Relaxed surfaces of NiSO4 (Cmcm)

Miller indices refer to the conventional cell with roughly a = 5.2 Å, b = 7.9 Å, c = 6.3 Å. A slab's termination, or an adsorbate's site, needn't be the most stable one. Unless it was free, the lattice is the bulk crystal's, which may come from another functional.

A (112) slab (12 Ni, 48 O and 12 S atoms), relaxed in r2SCAN:
72
Lattice="9.3927 0 0 3.7171 10.6755 0 0 0 22.3057" pbc="T T F"
O 4.609 1.098 6.88
O 9.305 1.098 6.88
O 1.822 0.206 8.12
O 6.518 0.206 8.12
S 0.4 0.633 8.139
S 5.096 0.633 8.139
O 4.155 5.575 8.187
O 8.852 5.575 8.187
O 5.002 7.847 8.164
O 9.699 7.847 8.164
Ni 6.413 9.19 8.676
Ni 11.109 9.19 8.676
Ni 4.688 3.797 8.797
Ni 9.384 3.797 8.797
O 8.076 10.198 8.78
O 12.772 10.198 8.78
S 4.275 6.849 8.962
S 8.972 6.849 8.962
O 5.017 1.849 9.129
O 9.713 1.849 9.129
O 2.893 7.366 9.262
O 7.589 7.366 9.263
O 1.8 4.278 9.423
O 6.497 4.278 9.423
O 4.945 6.533 10.23
O 9.642 6.533 10.23
O 3.786 3.625 10.572
O 8.483 3.625 10.572
O 6.089 9.149 10.698
O 10.785 9.149 10.698
O 3.035 0.774 10.838
O 7.732 0.774 10.838
S 2.337 3.996 10.764
S 7.034 3.996 10.764
Ni 4.696 1.853 11.153
Ni 9.393 1.853 11.153
Ni 6.555 7.191 11.153
Ni 11.251 7.191 11.153
O 1.661 2.932 11.467
O 6.357 2.932 11.467
S 6.076 10.385 11.542
S 10.773 10.385 11.542
O 2.325 5.233 11.608
O 7.021 5.233 11.608
O 0.91 0.081 11.733
O 5.606 0.081 11.733
O 3.468 7.848 12.076
O 8.165 7.848 12.076
O 6.613 10.103 12.883
O 11.309 10.103 12.883
O 5.521 7.015 13.043
O 10.217 7.015 13.043
O 4.376 1.857 13.177
O 9.072 1.857 13.177
S 4.138 7.533 13.344
S 8.835 7.533 13.344
O 5.034 4.184 13.526
O 9.73 4.184 13.526
Ni 3.726 10.584 13.509
Ni 8.422 10.584 13.509
Ni 2.001 5.191 13.63
Ni 6.697 5.191 13.63
O 3.411 6.534 14.142
O 8.107 6.534 14.142
O 4.258 8.807 14.119
O 8.954 8.807 14.119
S 4.297 3.073 14.166
S 8.993 3.073 14.167
O 2.875 3.5 14.186
O 7.571 3.5 14.186
O 4.784 2.608 15.425
O 9.48 2.608 15.425

A (112) slab with CO added as an adsorbate (1 C, 12 Ni, 49 O and 12 S atoms), relaxed in r2SCAN with the first 46 atoms held:
74
Lattice="9.3927 0 0 3.7171 10.6755 0 0 0 22.3057" pbc="T T F"
O 4.609 1.098 5.63
O 9.305 1.098 5.63
O 1.822 0.206 6.87
O 6.518 0.206 6.87
S 0.4 0.633 6.889
S 5.096 0.633 6.889
O 4.155 5.575 6.937
O 8.852 5.575 6.937
O 5.002 7.847 6.914
O 9.699 7.847 6.914
Ni 6.413 9.19 7.426
Ni 11.109 9.19 7.426
Ni 4.688 3.797 7.547
Ni 9.384 3.797 7.547
O 8.076 10.198 7.53
O 12.772 10.198 7.53
S 4.275 6.849 7.712
S 8.972 6.849 7.712
O 5.017 1.849 7.879
O 9.713 1.849 7.879
O 2.893 7.366 8.012
O 7.589 7.366 8.013
O 1.8 4.278 8.173
O 6.497 4.278 8.173
O 4.945 6.533 8.98
O 9.642 6.533 8.98
O 3.786 3.625 9.322
O 8.483 3.625 9.322
O 6.089 9.149 9.448
O 10.785 9.149 9.448
S 2.337 3.996 9.514
S 7.034 3.996 9.514
O 3.035 0.774 9.588
O 7.732 0.774 9.588
Ni 4.696 1.853 9.903
Ni 9.393 1.853 9.903
Ni 6.555 7.191 9.903
Ni 11.251 7.191 9.903
O 1.661 2.932 10.217
O 6.357 2.932 10.217
S 6.076 10.385 10.292
S 10.773 10.385 10.292
O 2.325 5.233 10.358
O 7.021 5.233 10.358
O 0.91 0.081 10.483
O 5.606 0.081 10.483
O 8.161 7.821 10.823
O 3.467 7.854 10.825
O 6.637 10.104 11.622
O 11.329 10.087 11.621
O 5.513 7.017 11.799
O 10.209 6.989 11.788
O 4.234 1.931 11.886
O 9.055 1.852 11.927
S 4.133 7.539 12.095
S 8.816 7.498 12.096
O 4.979 4.227 12.228
O 9.687 4.185 12.251
Ni 3.735 10.584 12.255
Ni 8.431 10.654 12.344
Ni 1.939 5.244 12.37
Ni 6.666 5.187 12.365
S 4.228 3.132 12.875
S 8.962 3.078 12.903
O 7.53 3.482 12.92
O 8.097 6.477 12.875
O 3.393 6.553 12.895
O 8.922 8.746 12.89
O 4.262 8.815 12.869
O 2.825 3.588 12.982
C 6.08 0.493 13.67
O 4.756 2.653 14.122
O 9.449 2.633 14.17
O 6.905 0.593 14.425

A (112) slab (12 Ni, 48 O and 12 S atoms), relaxed in HSE06+D4 with the first 46 atoms held:
72
Lattice="9.3927 0 0 3.7171 10.6755 0 0 0 22.3057" pbc="T T F"
O 4.609 1.098 5.63
O 9.305 1.098 5.63
O 1.822 0.206 6.87
O 6.518 0.206 6.87
S 0.4 0.633 6.889
S 5.096 0.633 6.889
O 4.155 5.575 6.937
O 8.852 5.575 6.937
O 5.002 7.847 6.914
O 9.699 7.847 6.914
Ni 6.413 9.19 7.426
Ni 11.109 9.19 7.426
Ni 4.688 3.797 7.547
Ni 9.384 3.797 7.547
O 8.076 10.198 7.53
O 12.772 10.198 7.53
S 4.275 6.849 7.712
S 8.972 6.849 7.712
O 5.017 1.849 7.879
O 9.713 1.849 7.879
O 2.893 7.366 8.012
O 7.589 7.366 8.013
O 1.8 4.278 8.173
O 6.497 4.278 8.173
O 4.945 6.533 8.98
O 9.642 6.533 8.98
O 3.786 3.625 9.322
O 8.483 3.625 9.322
O 6.089 9.149 9.448
O 10.785 9.149 9.448
S 2.337 3.996 9.514
S 7.034 3.996 9.514
O 3.035 0.774 9.588
O 7.732 0.774 9.588
Ni 4.696 1.853 9.903
Ni 9.393 1.853 9.903
Ni 6.555 7.191 9.903
Ni 11.251 7.191 9.903
O 1.661 2.932 10.217
O 6.357 2.932 10.217
S 6.076 10.385 10.292
S 10.773 10.385 10.292
O 2.325 5.233 10.358
O 7.021 5.233 10.358
O 0.91 0.081 10.483
O 5.606 0.081 10.483
O 3.466 7.841 10.831
O 8.163 7.841 10.831
O 6.611 10.106 11.623
O 11.307 10.106 11.623
O 5.504 7.007 11.793
O 10.2 7.007 11.793
O 4.387 1.853 11.93
O 9.083 1.852 11.93
S 4.135 7.526 12.09
S 8.832 7.526 12.09
O 5.036 4.163 12.302
O 9.733 4.163 12.301
Ni 3.725 10.574 12.257
Ni 8.421 10.574 12.257
Ni 2 5.173 12.384
Ni 6.697 5.173 12.384
S 4.291 3.053 12.913
S 8.987 3.053 12.913
O 2.878 3.477 12.912
O 7.574 3.477 12.912
O 3.402 6.535 12.88
O 8.099 6.535 12.88
O 4.258 8.792 12.861
O 8.954 8.792 12.861
O 4.757 2.587 14.173
O 9.454 2.586 14.173

A (112) slab with CO added as an adsorbate (1 C, 12 Ni, 49 O and 12 S atoms), relaxed in HSE06+D4 with the first 46 atoms held:
74
Lattice="9.3927 0 0 3.7171 10.6755 0 0 0 22.3057" pbc="T T F"
O 4.609 1.098 5.63
O 9.305 1.098 5.63
O 1.822 0.206 6.87
O 6.518 0.206 6.87
S 0.4 0.633 6.889
S 5.096 0.633 6.889
O 4.155 5.575 6.937
O 8.852 5.575 6.937
O 5.002 7.847 6.914
O 9.699 7.847 6.914
Ni 6.413 9.19 7.426
Ni 11.109 9.19 7.426
Ni 4.688 3.797 7.547
Ni 9.384 3.797 7.547
O 8.076 10.198 7.53
O 12.772 10.198 7.53
S 4.275 6.849 7.712
S 8.972 6.849 7.712
O 5.017 1.849 7.879
O 9.713 1.849 7.879
O 2.893 7.366 8.012
O 7.589 7.366 8.013
O 1.8 4.278 8.173
O 6.497 4.278 8.173
O 4.945 6.533 8.98
O 9.642 6.533 8.98
O 3.786 3.625 9.322
O 8.483 3.625 9.322
O 6.089 9.149 9.448
O 10.785 9.149 9.448
S 2.337 3.996 9.514
S 7.034 3.996 9.514
O 3.035 0.774 9.588
O 7.732 0.774 9.588
Ni 4.696 1.853 9.903
Ni 9.393 1.853 9.903
Ni 6.555 7.191 9.903
Ni 11.251 7.191 9.903
O 1.661 2.932 10.217
O 6.357 2.932 10.217
S 6.076 10.385 10.292
S 10.773 10.385 10.292
O 2.325 5.233 10.358
O 7.021 5.233 10.358
O 0.91 0.081 10.483
O 5.606 0.081 10.483
O 3.465 7.813 10.83
O 8.161 7.848 10.834
O 6.629 10.094 11.614
O 11.324 10.105 11.615
O 5.499 6.983 11.792
O 10.194 7.013 11.801
O 4.372 1.848 11.931
O 8.959 1.919 11.896
S 4.12 7.494 12.094
S 8.826 7.534 12.095
O 9.686 4.203 12.244
Ni 8.434 10.575 12.249
O 4.999 4.165 12.266
Ni 3.729 10.635 12.338
Ni 1.974 5.17 12.37
Ni 6.639 5.226 12.373
S 4.27 3.06 12.899
S 8.932 3.112 12.873
O 2.848 3.461 12.904
O 3.398 6.482 12.869
O 8.086 6.553 12.888
O 4.229 8.738 12.879
O 8.955 8.803 12.865
O 7.534 3.562 12.957
C 1.406 0.482 13.739
O 9.445 2.641 14.123
O 4.746 2.615 14.164
O 2.214 0.592 14.5
